Relaxed structures from a DFT study of these cases:
- triethylaluminium adsorbed on amorphous SiO2 with 4.1 OH per nm²
- the reaction O-H* + AlEt3 → O-AlEt2* + C2H6 (AlEt3 = triethylaluminium) on amorphous SiO2 with 4.1 OH per nm²

They can include metastable forms and reference structures, such as a clean host or a free molecule. Learned potentials proposed many of the starting structures, and made any amorphous part.

A slab (AlC6H27O60Si29), relaxed in r2SCAN+rVV10 with the first 34 atoms held:
123
Lattice="12.0481 0 0 -0.1842 12.0409 0 0 0 32.5" pbc="T T F"
H 6.495 8.504 6
H 1.397 2.37 6.221
H 5.891 4.253 6.189
H 11.44 11.547 6.236
O 0.269 11.59 6.618
O 0.771 2.226 6.933
O 8.161 3.645 7.092
H 10.634 4.226 7.212
Si 6.606 3.958 7.436
Si 6.571 8.685 7.449
Si 0.771 0.764 7.654
O 7.192 10.182 7.744
H 2.94 4.14 7.884
Si 9.444 3.98 8.027
O 5.941 2.668 8.148
O 7.549 7.546 8.092
O 5.076 8.57 8.086
O 2.237 0.405 8.21
O 6.488 5.182 8.481
O 9.145 0.083 8.704
O 11.695 0.874 8.784
O 9.067 5.368 8.81
O 3.884 10.753 8.875
O 9.703 2.679 8.951
Si 7.654 6.183 8.968
Si 7.948 10.878 9
Si 3.326 0.06 9.346
Si 10.2 1.178 9.301
Si 4.285 9.267 9.312
O 8.806 9.659 9.647
O 2.968 8.441 9.835
O 6.863 11.426 10.101
O 5.329 9.28 10.562
O 2.308 11.819 10.685
Si 3.01 4.297 9.328
O 3.007 5.893 9.46
O 4.471 1.165 9.662
Si 5.358 2.519 9.664
O 4.381 3.752 9.986
O 1.806 3.585 10.148
O 7.335 6.41 10.544
Si 2.845 7.021 10.574
O 6.523 2.639 10.805
O 10.338 1.084 10.902
Si 9.202 9.475 11.214
O 1.401 6.789 11.275
O 11.738 3.259 11.543
O 10.694 9.984 11.484
O 4.129 7.031 11.579
O 9.053 3.189 11.724
Si 1.305 3.307 11.667
O 9.002 7.964 11.726
Si 7.108 11.484 11.709
Si 10.454 2.36 11.902
Si 4.954 8.404 11.912
Si 7.625 2.454 11.975
Si 7.655 7.09 11.97
Si 2.004 0.283 12.137
O 7.931 0.874 12.059
O 8.193 10.373 12.095
O 1.961 1.916 12.217
O 0.321 11.799 12.342
O 6.403 8.003 12.481
O 1.693 4.572 12.632
Si 1.162 6.115 12.739
O 5.867 11.301 12.736
Si 11.442 10.569 12.791
O 3.969 9.258 12.86
O 7.926 6.081 13.208
O 11.688 6.14 13.312
O 0.259 9.322 13.338
O 2.738 11.609 13.268
O 10.674 1.837 13.403
O 7.207 2.821 13.508
O 1.946 7.157 13.72
O 10.391 11.215 13.861
Si 3.346 10.269 13.962
Si 1.153 8.44 14.371
Si 5.92 11.329 14.384
Si 10.342 0.671 14.468
O 8.767 0.911 14.837
Si 7.436 1.845 14.794
Si 8.159 6.555 14.754
O 6.207 0.815 14.889
Si 11.249 6.491 14.858
O 9.714 6.959 14.906
O 2.278 9.474 14.892
O 4.545 10.721 14.933
O 7.135 10.408 14.951
H 7.238 8.655 15.096
H 7.937 10.864 15.229
O 7.194 7.704 15.301
O 0.104 7.755 15.4
O 11.519 5.14 15.699
O 7.801 5.29 15.748
O 11.288 0.756 15.762
H 7.59 3.807 15.872
O 7.448 2.828 16.099
H 11.178 1.483 16.387
H 11.293 5.093 16.633
H 7.352 5.587 16.555
H 10.203 3.048 16.782
H 9.105 11.545 17.027
H 6.809 0.177 17.416
H 5.92 4.987 17.662
C 9.928 2.957 17.845
Al 8.005 2.395 17.941
C 8.579 11.477 17.985
C 7.622 0.453 18.102
H 9.75 5.124 18.095
H 8.24 10.442 18.097
H 10.555 2.156 18.263
C 10.279 4.277 18.546
H 11.354 4.508 18.544
H 7.379 5.59 18.499
C 6.477 4.974 18.607
H 9.345 11.647 18.746
C 6.811 3.54 19.035
H 7.16 0.339 19.093
H 5.869 2.989 19.161
H 5.844 5.505 19.324
H 9.98 4.268 19.597
H 7.244 3.571 20.045

A slab (AlC6H27O60Si29), relaxed in r2SCAN+rVV10 with the first 34 atoms held:
123
Lattice="12.0481 0 0 -0.1842 12.0409 0 0 0 32.5" pbc="T T F"
H 6.495 8.504 6
H 1.397 2.37 6.221
H 5.891 4.253 6.189
H 11.44 11.547 6.236
O 0.269 11.59 6.618
O 0.771 2.226 6.933
O 8.161 3.645 7.092
H 10.634 4.226 7.212
Si 6.606 3.958 7.436
Si 6.571 8.685 7.449
Si 0.771 0.764 7.654
O 7.192 10.182 7.744
H 2.94 4.14 7.884
Si 9.444 3.98 8.027
O 5.941 2.668 8.148
O 7.549 7.546 8.092
O 5.076 8.57 8.086
O 2.237 0.405 8.21
O 6.488 5.182 8.481
O 9.145 0.083 8.704
O 11.695 0.874 8.784
O 9.067 5.368 8.81
O 3.884 10.753 8.875
O 9.703 2.679 8.951
Si 7.654 6.183 8.968
Si 7.948 10.878 9
Si 3.326 0.06 9.346
Si 10.2 1.178 9.301
Si 4.285 9.267 9.312
O 8.806 9.659 9.647
O 2.968 8.441 9.835
O 6.863 11.426 10.101
O 5.329 9.28 10.562
O 2.308 11.819 10.685
Si 3.014 4.297 9.332
O 3.005 5.892 9.465
O 4.472 1.165 9.662
Si 5.364 2.516 9.667
O 4.386 3.75 9.988
O 1.81 3.591 10.16
O 7.316 6.42 10.534
Si 2.848 7.022 10.578
O 6.535 2.627 10.801
O 10.347 1.088 10.902
Si 9.203 9.469 11.212
O 1.407 6.789 11.291
O 10.695 9.979 11.488
O 11.735 3.269 11.552
O 4.134 7.031 11.579
Si 1.302 3.31 11.675
O 8.998 7.957 11.714
Si 7.11 11.485 11.705
O 9.055 3.175 11.772
Si 10.463 2.351 11.92
Si 4.959 8.405 11.913
Si 7.618 2.44 11.993
Si 7.649 7.085 11.961
Si 2.015 0.281 12.144
O 7.953 0.863 12.052
O 8.192 10.365 12.099
O 1.954 1.914 12.221
O 0.34 11.777 12.37
O 6.407 8.002 12.491
O 1.691 4.573 12.651
O 5.873 11.305 12.731
Si 1.179 6.122 12.759
Si 11.432 10.565 12.801
O 3.967 9.26 12.852
O 7.926 6.04 13.158
O 2.774 11.627 13.268
O 10.733 1.813 13.408
O 11.716 6.141 13.368
O 0.234 9.309 13.36
O 7.144 2.783 13.508
O 1.965 7.173 13.73
O 10.355 11.214 13.847
Si 3.374 10.281 13.961
Si 1.178 8.461 14.376
Si 5.962 11.266 14.383
Si 10.329 0.672 14.482
H 8.033 10.406 14.522
Si 8.238 6.449 14.711
O 9.698 7.174 14.736
O 8.78 0.994 14.838
Si 7.397 1.843 14.823
O 6.241 0.738 14.924
Si 11.2 6.62 14.854
O 2.287 9.506 14.886
O 7.147 10.267 14.876
O 4.58 10.68 14.941
H 7.035 8.314 15.188
O 7.112 7.366 15.376
O 0.152 7.772 15.434
O 8.373 5.066 15.577
O 11.269 0.714 15.784
H 7.586 3.783 15.913
O 11.112 5.356 15.878
H 9.237 4.967 16.014
O 7.29 2.84 16.108
H 11.872 5.065 16.385
H 11.037 1.298 16.512
H 5.348 4.771 16.797
H 10.101 2.977 16.882
H 7.946 0.137 17.337
H 5.179 12.034 17.369
C 5.328 4.793 17.892
C 10.126 2.91 17.979
Al 7.185 2.505 18.069
H 4.634 2.757 18.149
C 7.335 0.529 18.164
H 10.234 1.851 18.246
H 4.394 5.29 18.177
H 6.143 5.452 18.204
H 5.952 10.718 18.245
C 5.821 11.804 18.223
H 11.044 3.413 18.305
H 8.771 4.556 18.36
C 5.469 3.385 18.49
C 8.842 3.484 18.591
H 5.435 0.036 19.115
H 7.924 0.284 19.059
H 5.347 3.443 19.58
H 8.933 3.447 19.684

A slab (AlC6H27O60Si29), relaxed in r2SCAN+rVV10 with the first 34 atoms held:
123
Lattice="12.0481 0 0 -0.1842 12.0409 0 0 0 32.5" pbc="T T F"
H 6.495 8.504 6
H 1.397 2.37 6.221
H 5.891 4.253 6.189
H 11.44 11.547 6.236
O 0.269 11.59 6.618
O 0.771 2.226 6.933
O 8.161 3.645 7.092
H 10.634 4.226 7.212
Si 6.606 3.958 7.436
Si 6.571 8.685 7.449
Si 0.771 0.764 7.654
O 7.192 10.182 7.744
H 2.94 4.14 7.884
Si 9.444 3.98 8.027
O 5.941 2.668 8.148
O 7.549 7.546 8.092
O 5.076 8.57 8.086
O 2.237 0.405 8.21
O 6.488 5.182 8.481
O 9.145 0.083 8.704
O 11.695 0.874 8.784
O 9.067 5.368 8.81
O 3.884 10.753 8.875
O 9.703 2.679 8.951
Si 7.654 6.183 8.968
Si 7.948 10.878 9
Si 3.326 0.06 9.346
Si 10.2 1.178 9.301
Si 4.285 9.267 9.312
O 8.806 9.659 9.647
O 2.968 8.441 9.835
O 6.863 11.426 10.101
O 5.329 9.28 10.562
O 2.308 11.819 10.685
Si 3.008 4.298 9.331
O 3.008 5.893 9.469
O 4.473 1.164 9.663
Si 5.36 2.519 9.665
O 4.378 3.748 9.987
O 1.801 3.594 10.154
O 7.308 6.421 10.533
Si 2.851 7.024 10.58
O 6.531 2.647 10.796
O 10.334 1.082 10.903
Si 9.215 9.465 11.207
O 1.411 6.793 11.294
O 11.728 3.263 11.547
O 10.715 9.955 11.473
O 4.134 7.038 11.586
Si 1.295 3.309 11.669
O 9 7.952 11.704
Si 7.12 11.47 11.714
O 9.053 3.171 11.777
Si 10.46 2.343 11.922
Si 4.958 8.413 11.918
Si 7.609 2.45 11.988
Si 7.648 7.092 11.956
Si 2.002 0.283 12.135
O 7.912 0.87 12.06
O 8.222 10.374 12.087
O 1.949 1.916 12.215
O 0.33 11.776 12.338
O 6.408 8.011 12.495
O 1.686 4.569 12.645
Si 1.177 6.117 12.755
Si 11.443 10.553 12.785
O 5.905 11.243 12.765
O 3.969 9.265 12.865
O 7.921 6.046 13.157
O 11.705 6.144 13.344
O 0.263 9.303 13.34
O 2.749 11.625 13.265
O 10.738 1.802 13.408
O 7.137 2.813 13.506
O 1.962 7.156 13.74
O 10.39 11.198 13.844
Si 3.356 10.289 13.963
Si 1.18 8.453 14.373
Si 5.946 11.287 14.411
Si 10.324 0.644 14.465
Si 8.244 6.463 14.702
O 9.703 7.182 14.721
O 8.768 0.976 14.787
Si 7.407 1.846 14.792
Si 11.203 6.618 14.831
O 6.219 0.774 14.917
O 2.287 9.495 14.895
O 4.539 10.732 14.948
O 7.148 10.339 14.96
H 7.055 8.328 15.125
O 7.128 7.394 15.374
O 0.14 7.775 15.428
O 8.378 5.089 15.594
O 11.222 0.691 15.799
O 11.179 5.301 15.797
H 7.575 10.642 15.774
H 7.628 3.765 15.931
H 9.297 4.931 15.882
O 7.384 2.807 16.123
H 11.069 1.387 16.448
H 11.521 5.348 16.694
H 10.233 3.056 16.839
H 8.473 11.86 17.166
H 6.722 11.962 17.419
C 7.878 0.235 17.822
Al 8.016 2.223 17.905
H 4.954 2.752 17.875
C 9.897 2.917 17.88
H 10.55 2.138 18.302
H 9.543 5.049 18.26
C 10.142 4.222 18.652
H 11.195 4.54 18.657
C 5.296 2.615 18.906
H 6.763 4.21 18.929
H 5.22 1.545 19.119
C 6.733 3.124 19.095
C 7.862 11.688 19.233
H 7.804 10.596 19.255
H 4.574 3.123 19.553
H 9.854 4.118 19.7
H 8.827 11.963 19.668
H 7.276 0.023 19.911
H 7.031 2.996 20.143

A slab (AlC6H27O60Si29), relaxed in r2SCAN+rVV10 with the first 34 atoms held:
123
Lattice="12.0481 0 0 -0.1842 12.0409 0 0 0 32.5" pbc="T T F"
H 6.495 8.504 6
H 1.397 2.37 6.221
H 5.891 4.253 6.189
H 11.44 11.547 6.236
O 0.269 11.59 6.618
O 0.771 2.226 6.933
O 8.161 3.645 7.092
H 10.634 4.226 7.212
Si 6.606 3.958 7.436
Si 6.571 8.685 7.449
Si 0.771 0.764 7.654
O 7.192 10.182 7.744
H 2.94 4.14 7.884
Si 9.444 3.98 8.027
O 5.941 2.668 8.148
O 7.549 7.546 8.092
O 5.076 8.57 8.086
O 2.237 0.405 8.21
O 6.488 5.182 8.481
O 9.145 0.083 8.704
O 11.695 0.874 8.784
O 9.067 5.368 8.81
O 3.884 10.753 8.875
O 9.703 2.679 8.951
Si 7.654 6.183 8.968
Si 7.948 10.878 9
Si 3.326 0.06 9.346
Si 10.2 1.178 9.301
Si 4.285 9.267 9.312
O 8.806 9.659 9.647
O 2.968 8.441 9.835
O 6.863 11.426 10.101
O 5.329 9.28 10.562
O 2.308 11.819 10.685
Si 3.023 4.299 9.329
O 3.023 5.896 9.451
O 4.47 1.165 9.659
Si 5.363 2.514 9.664
O 4.393 3.751 9.988
O 1.82 3.598 10.157
O 7.324 6.42 10.535
Si 2.854 7.018 10.569
O 6.54 2.61 10.786
O 10.351 1.097 10.903
Si 9.196 9.474 11.218
O 1.408 6.774 11.269
O 11.742 3.283 11.531
O 10.672 10.015 11.525
O 4.136 7.028 11.575
O 9.048 3.186 11.743
Si 1.31 3.314 11.671
O 9.002 7.961 11.718
Si 7.103 11.489 11.702
Si 10.463 2.378 11.9
Si 4.961 8.4 11.914
Si 7.621 2.438 11.979
Si 7.656 7.081 11.966
Si 2.012 0.281 12.145
O 7.959 0.859 12.06
O 8.172 10.359 12.105
O 1.955 1.916 12.216
O 0.331 11.794 12.391
O 6.41 7.994 12.493
O 1.698 4.574 12.65
Si 1.184 6.124 12.745
O 5.854 11.304 12.709
Si 11.4 10.608 12.842
O 3.971 9.25 12.859
O 7.948 6.037 13.159
O 2.772 11.613 13.258
O 10.722 1.873 13.4
O 11.723 6.125 13.361
O 0.176 9.346 13.427
O 7.136 2.794 13.481
O 1.95 7.207 13.695
O 10.326 11.283 13.89
Si 3.372 10.275 13.964
Si 1.158 8.467 14.382
H 8.003 10.346 14.371
Si 5.959 11.257 14.359
Si 10.313 0.766 14.494
H 5.592 4.762 14.459
H 4.241 5.87 14.621
H 3.974 4.127 14.652
Si 8.25 6.414 14.722
Si 7.353 1.881 14.82
O 9.713 7.136 14.771
O 7.161 10.27 14.837
O 6.253 0.723 14.892
O 8.778 1.101 14.895
Si 11.214 6.579 14.856
O 2.276 9.508 14.887
O 4.583 10.675 14.938
C 4.647 4.921 14.991
H 3.746 1.602 15.16
H 7.039 8.278 15.182
O 7.132 7.338 15.393
O 0.16 7.737 15.44
O 8.387 5.022 15.577
O 11.301 0.997 15.747
H 9.283 4.893 15.937
O 11.127 5.296 15.858
H 7.527 3.769 15.955
O 7.09 2.875 16.086
H 11.896 4.758 16.061
H 2.639 0.728 16.211
C 3.293 1.609 16.155
H 2.643 2.489 16.194
H 11.341 0.364 16.465
C 4.834 4.902 16.516
H 5.464 5.752 16.806
H 3.864 5.109 16.993
H 4.936 0.717 17.246
C 4.352 1.645 17.264
Al 5.53 3.238 17.351
H 3.841 1.62 18.239
H 7.975 1.749 18.638
H 7.358 4.213 18.863
C 6.608 3.42 18.996
C 7.305 2.12 19.422
H 6.58 1.324 19.613
H 5.976 3.777 19.82
H 7.908 2.229 20.329

A slab (AlC6H27O60Si29), relaxed in r2SCAN+rVV10 with the first 34 atoms held:
123
Lattice="12.0481 0 0 -0.1842 12.0409 0 0 0 32.5" pbc="T T F"
H 6.495 8.504 6
H 1.397 2.37 6.221
H 5.891 4.253 6.189
H 11.44 11.547 6.236
O 0.269 11.59 6.618
O 0.771 2.226 6.933
O 8.161 3.645 7.092
H 10.634 4.226 7.212
Si 6.606 3.958 7.436
Si 6.571 8.685 7.449
Si 0.771 0.764 7.654
O 7.192 10.182 7.744
H 2.94 4.14 7.884
Si 9.444 3.98 8.027
O 5.941 2.668 8.148
O 7.549 7.546 8.092
O 5.076 8.57 8.086
O 2.237 0.405 8.21
O 6.488 5.182 8.481
O 9.145 0.083 8.704
O 11.695 0.874 8.784
O 9.067 5.368 8.81
O 3.884 10.753 8.875
O 9.703 2.679 8.951
Si 7.654 6.183 8.968
Si 7.948 10.878 9
Si 3.326 0.06 9.346
Si 10.2 1.178 9.301
Si 4.285 9.267 9.312
O 8.806 9.659 9.647
O 2.968 8.441 9.835
O 6.863 11.426 10.101
O 5.329 9.28 10.562
O 2.308 11.819 10.685
Si 3.013 4.297 9.332
O 3.003 5.892 9.467
O 4.471 1.165 9.662
Si 5.363 2.517 9.667
O 4.385 3.75 9.986
O 1.81 3.591 10.16
O 7.315 6.42 10.533
Si 2.847 7.023 10.579
O 6.535 2.629 10.801
O 10.347 1.088 10.902
Si 9.203 9.469 11.212
O 1.407 6.79 11.294
O 10.695 9.979 11.488
O 11.735 3.269 11.552
O 4.135 7.031 11.579
Si 1.302 3.31 11.675
O 8.997 7.957 11.713
Si 7.11 11.485 11.705
O 9.055 3.175 11.771
Si 10.463 2.351 11.92
Si 4.958 8.405 11.913
O 7.951 0.864 12.05
Si 7.618 2.44 11.991
Si 7.649 7.085 11.96
Si 2.015 0.281 12.143
O 8.193 10.366 12.099
O 1.953 1.914 12.221
O 0.341 11.776 12.37
O 6.407 8.002 12.491
O 1.691 4.572 12.65
O 5.875 11.305 12.733
Si 1.179 6.121 12.762
Si 11.434 10.563 12.802
O 3.966 9.261 12.851
O 7.927 6.04 13.157
O 2.775 11.627 13.268
O 10.734 1.812 13.408
O 11.717 6.139 13.373
O 0.236 9.307 13.359
O 7.144 2.784 13.507
O 1.966 7.17 13.735
O 10.361 11.213 13.852
Si 3.374 10.282 13.961
Si 1.179 8.461 14.376
Si 5.962 11.267 14.385
Si 10.33 0.672 14.482
H 8.039 10.424 14.56
Si 8.24 6.449 14.708
O 9.699 7.175 14.733
O 8.777 0.987 14.829
Si 7.399 1.842 14.82
O 6.24 0.739 14.924
Si 11.201 6.622 14.857
O 2.287 9.507 14.887
O 7.144 10.267 14.882
O 4.58 10.68 14.941
H 7.036 8.313 15.186
O 7.114 7.366 15.375
O 0.153 7.775 15.437
O 8.377 5.066 15.574
O 11.261 0.72 15.79
H 7.596 3.779 15.916
O 11.117 5.359 15.884
H 9.238 4.973 16.019
O 7.301 2.835 16.108
H 11.855 5.122 16.449
H 11.032 1.319 16.508
H 10.109 3.008 16.911
H 5.391 4.782 16.863
H 8.006 0.126 17.321
H 5.248 11.953 17.369
H 4.645 2.657 18.043
C 10.121 2.944 18.008
C 5.28 4.727 17.951
Al 7.191 2.478 18.066
C 7.392 0.505 18.152
H 4.303 5.163 18.187
C 5.898 11.748 18.224
H 10.25 1.89 18.28
H 11.024 3.469 18.343
H 6.055 10.665 18.259
H 8.726 4.563 18.367
H 6.034 5.396 18.375
C 5.438 3.288 18.468
C 8.819 3.495 18.605
H 7.994 0.277 19.043
H 5.323 12.019 19.113
H 5.257 3.272 19.551
H 8.899 3.465 19.699

A slab (AlC6H27O60Si29), relaxed in r2SCAN+rVV10 with the first 34 atoms held:
123
Lattice="12.0481 0 0 -0.1842 12.0409 0 0 0 32.5" pbc="T T F"
H 6.495 8.504 6
H 1.397 2.37 6.221
H 5.891 4.253 6.189
H 11.44 11.547 6.236
O 0.269 11.59 6.618
O 0.771 2.226 6.933
O 8.161 3.645 7.092
H 10.634 4.226 7.212
Si 6.606 3.958 7.436
Si 6.571 8.685 7.449
Si 0.771 0.764 7.654
O 7.192 10.182 7.744
H 2.94 4.14 7.884
Si 9.444 3.98 8.027
O 5.941 2.668 8.148
O 7.549 7.546 8.092
O 5.076 8.57 8.086
O 2.237 0.405 8.21
O 6.488 5.182 8.481
O 9.145 0.083 8.704
O 11.695 0.874 8.784
O 9.067 5.368 8.81
O 3.884 10.753 8.875
O 9.703 2.679 8.951
Si 7.654 6.183 8.968
Si 7.948 10.878 9
Si 3.326 0.06 9.346
Si 10.2 1.178 9.301
Si 4.285 9.267 9.312
O 8.806 9.659 9.647
O 2.968 8.441 9.835
O 6.863 11.426 10.101
O 5.329 9.28 10.562
O 2.308 11.819 10.685
Si 3.02 4.295 9.327
O 3.016 5.89 9.455
O 4.47 1.164 9.658
Si 5.361 2.513 9.662
O 4.39 3.75 9.989
O 1.814 3.581 10.142
O 7.323 6.422 10.534
Si 2.85 7.019 10.567
O 6.541 2.608 10.782
O 10.349 1.099 10.904
Si 9.193 9.474 11.219
O 1.399 6.789 11.26
O 11.736 3.289 11.528
O 10.666 10.018 11.529
O 4.132 7.026 11.574
Si 1.307 3.313 11.659
O 9 7.961 11.721
Si 7.098 11.489 11.703
O 9.043 3.185 11.752
Si 10.46 2.381 11.901
Si 4.96 8.396 11.912
Si 7.614 2.436 11.979
Si 7.658 7.076 11.967
Si 2.008 0.28 12.145
O 7.956 0.858 12.065
O 8.164 10.355 12.106
O 1.942 1.914 12.211
O 0.331 11.785 12.396
O 6.405 7.982 12.498
O 1.708 4.582 12.617
Si 1.182 6.126 12.73
O 5.851 11.305 12.712
Si 11.391 10.607 12.849
O 3.97 9.251 12.854
O 7.959 6.022 13.149
O 11.725 6.119 13.349
O 2.768 11.618 13.264
O 10.725 1.876 13.401
O 0.155 9.341 13.442
O 7.109 2.792 13.476
O 1.95 7.206 13.685
O 10.312 11.292 13.888
Si 3.364 10.272 13.959
Si 1.15 8.458 14.381
H 7.984 10.317 14.361
Si 5.951 11.249 14.363
Si 10.303 0.775 14.494
H 4.297 4.019 14.705
Si 8.274 6.353 14.72
Si 7.332 1.881 14.813
O 9.726 7.089 14.793
O 7.146 10.253 14.837
O 6.244 0.713 14.904
O 8.77 1.127 14.898
H 3.808 2.352 14.922
Si 11.235 6.543 14.86
O 2.268 9.504 14.879
O 4.571 10.671 14.939
H 1.809 3.831 15.132
H 7.015 8.174 15.206
O 7.133 7.237 15.412
O 0.167 7.714 15.442
C 3.928 3.305 15.456
O 8.425 4.94 15.535
O 11.29 0.997 15.751
O 11.186 5.241 15.837
C 2.546 3.776 15.949
H 9.322 4.806 15.89
H 7.478 3.748 16.001
H 11.975 4.705 15.979
O 7.02 2.863 16.084
H 2.609 4.768 16.409
H 11.278 0.395 16.496
H 2.135 3.098 16.703
Al 5.216 3.11 16.974
H 5.822 5.605 17.22
H 4.792 0.609 17.441
C 5.64 4.788 17.931
C 5.062 1.469 18.066
H 7.751 4.426 18.407
H 6.043 1.218 18.493
H 4.744 5.103 18.483
H 3.035 1.796 18.829
C 6.816 4.69 18.914
C 4.044 1.606 19.209
H 7.006 5.625 19.452
H 6.646 3.915 19.666
H 3.982 0.713 19.839
H 4.29 2.444 19.868

A slab (H12O60Si29), relaxed in r2SCAN+rVV10 with the first 34 atoms held:
101
Lattice="12.0481 0 0 -0.1842 12.0409 0 0 0 32.5" pbc="T T F"
H 6.495 8.504 6
H 1.397 2.37 6.221
H 5.891 4.253 6.189
H 11.44 11.547 6.236
O 0.269 11.59 6.618
O 0.771 2.226 6.933
O 8.161 3.645 7.092
H 10.634 4.226 7.212
Si 6.606 3.958 7.436
Si 6.571 8.685 7.449
Si 0.771 0.764 7.654
O 7.192 10.182 7.744
H 2.94 4.14 7.884
Si 9.444 3.98 8.027
O 5.941 2.668 8.148
O 7.549 7.546 8.092
O 5.076 8.57 8.086
O 2.237 0.405 8.21
O 6.488 5.182 8.481
O 9.145 0.083 8.704
O 11.695 0.874 8.784
O 9.067 5.368 8.81
O 3.884 10.753 8.875
O 9.703 2.679 8.951
Si 7.654 6.183 8.968
Si 7.948 10.878 9
Si 3.326 0.06 9.346
Si 10.2 1.178 9.301
Si 4.285 9.267 9.312
O 8.806 9.659 9.647
O 2.968 8.441 9.835
O 6.863 11.426 10.101
O 5.329 9.28 10.562
O 2.308 11.819 10.685
Si 3.009 4.295 9.33
O 2.997 5.89 9.469
O 4.471 1.167 9.663
Si 5.363 2.52 9.669
O 4.382 3.753 9.985
O 1.806 3.579 10.15
O 7.338 6.41 10.544
Si 2.842 7.023 10.579
O 6.525 2.645 10.81
O 10.36 1.094 10.9
Si 9.194 9.479 11.217
O 1.403 6.792 11.294
O 10.687 9.985 11.488
O 11.739 3.273 11.559
O 4.127 7.035 11.583
O 9.058 3.197 11.745
Si 1.307 3.305 11.669
O 9.002 7.967 11.729
Si 7.111 11.504 11.706
Si 10.457 2.364 11.907
Si 4.958 8.405 11.911
O 7.977 0.879 11.998
Si 7.627 2.45 11.986
Si 7.658 7.088 11.971
Si 2.008 0.281 12.138
O 8.179 10.373 12.102
O 1.957 1.912 12.222
O 0.33 11.785 12.345
O 6.406 8.001 12.478
O 1.71 4.566 12.636
O 5.869 11.379 12.741
Si 1.176 6.105 12.753
Si 11.459 10.549 12.787
O 3.985 9.267 12.864
O 7.931 6.087 13.212
O 11.705 6.113 13.344
O 0.285 9.296 13.31
O 2.746 11.614 13.27
O 10.696 1.818 13.401
O 7.193 2.769 13.514
O 1.961 7.143 13.74
O 10.426 11.177 13.886
Si 3.363 10.278 13.964
Si 10.329 0.645 14.447
Si 1.172 8.438 14.367
Si 5.926 11.363 14.394
O 8.743 0.804 14.732
Si 7.472 1.841 14.844
Si 8.155 6.575 14.758
H 8.016 10.752 14.807
Si 11.246 6.512 14.868
O 9.715 6.985 14.891
O 2.29 9.478 14.89
O 7.129 10.387 14.907
O 4.557 10.731 14.939
O 6.223 0.817 14.973
H 7.189 8.674 15.047
O 7.181 7.727 15.282
O 0.112 7.772 15.402
O 11.233 0.781 15.778
O 11.486 5.186 15.773
O 7.812 5.338 15.782
H 7.761 3.714 15.976
O 7.653 2.754 16.138
H 11.274 1.639 16.205
H 7.159 5.618 16.432
H 11.334 5.26 16.717

A slab (H12O60Si29), relaxed in r2SCAN+rVV10 with the first 34 atoms held:
101
Lattice="12.0481 0 0 -0.1842 12.0409 0 0 0 32.5" pbc="T T F"
H 6.495 8.504 6
H 1.397 2.37 6.221
H 5.891 4.253 6.189
H 11.44 11.547 6.236
O 0.269 11.591 6.618
O 0.771 2.226 6.933
O 8.161 3.645 7.092
H 10.633 4.226 7.212
Si 6.606 3.958 7.436
Si 6.571 8.685 7.449
Si 0.771 0.764 7.654
O 7.192 10.182 7.744
H 2.94 4.14 7.884
Si 9.444 3.98 8.027
O 5.941 2.668 8.148
O 7.549 7.546 8.092
O 5.076 8.57 8.086
O 2.237 0.405 8.21
O 6.488 5.182 8.481
O 9.145 0.083 8.704
O 11.695 0.874 8.784
O 9.067 5.368 8.81
O 3.884 10.753 8.875
O 9.703 2.679 8.951
Si 7.654 6.183 8.968
Si 7.948 10.878 9.001
Si 3.326 0.06 9.347
Si 10.2 1.178 9.301
Si 4.285 9.267 9.312
O 8.806 9.659 9.647
O 2.968 8.441 9.835
O 6.863 11.426 10.101
O 5.329 9.28 10.562
O 2.308 11.819 10.685
Si 3.015 4.297 9.33
O 3.009 5.893 9.465
O 4.471 1.166 9.661
Si 5.364 2.517 9.666
O 4.386 3.751 9.986
O 1.812 3.588 10.155
O 7.328 6.397 10.546
Si 2.844 7.022 10.577
O 6.534 2.632 10.799
O 10.36 1.094 10.9
Si 9.194 9.472 11.217
O 1.403 6.787 11.286
O 11.737 3.279 11.549
O 10.687 9.975 11.5
O 4.127 7.036 11.584
O 9.059 3.194 11.749
Si 1.304 3.312 11.672
O 8.994 7.957 11.713
Si 7.114 11.502 11.704
Si 10.462 2.366 11.907
Si 4.956 8.407 11.912
O 7.984 0.873 12.01
Si 7.628 2.444 11.981
Si 7.65 7.083 11.967
Si 2.007 0.281 12.14
O 8.177 10.364 12.103
O 1.948 1.913 12.22
O 0.332 11.776 12.358
O 6.404 8.001 12.479
O 1.698 4.572 12.644
O 5.873 11.377 12.738
Si 1.178 6.118 12.756
Si 11.446 10.551 12.804
O 3.988 9.275 12.861
O 7.919 6.093 13.224
O 2.756 11.622 13.27
O 10.715 1.826 13.399
O 11.715 6.147 13.356
O 0.262 9.303 13.353
O 7.17 2.776 13.498
O 1.98 7.164 13.721
O 10.389 11.195 13.874
Si 3.371 10.286 13.966
Si 1.187 8.441 14.378
Si 5.939 11.355 14.39
Si 10.329 0.665 14.455
Si 8.203 6.651 14.734
O 9.713 7.241 14.731
H 8.036 10.621 14.658
O 8.757 0.885 14.768
Si 7.445 1.867 14.84
Si 11.189 6.598 14.85
O 2.3 9.488 14.892
O 7.136 10.365 14.892
O 4.569 10.729 14.94
O 6.231 0.808 14.969
H 7.104 8.636 15.113
O 7.138 7.684 15.324
O 0.159 7.747 15.425
O 11.259 0.76 15.769
O 11.165 5.307 15.827
O 8.145 5.395 15.808
H 7.723 3.758 15.922
O 7.527 2.823 16.118
H 11.331 1.596 16.232
H 10.295 5.07 16.166
H 7.66 5.67 16.595
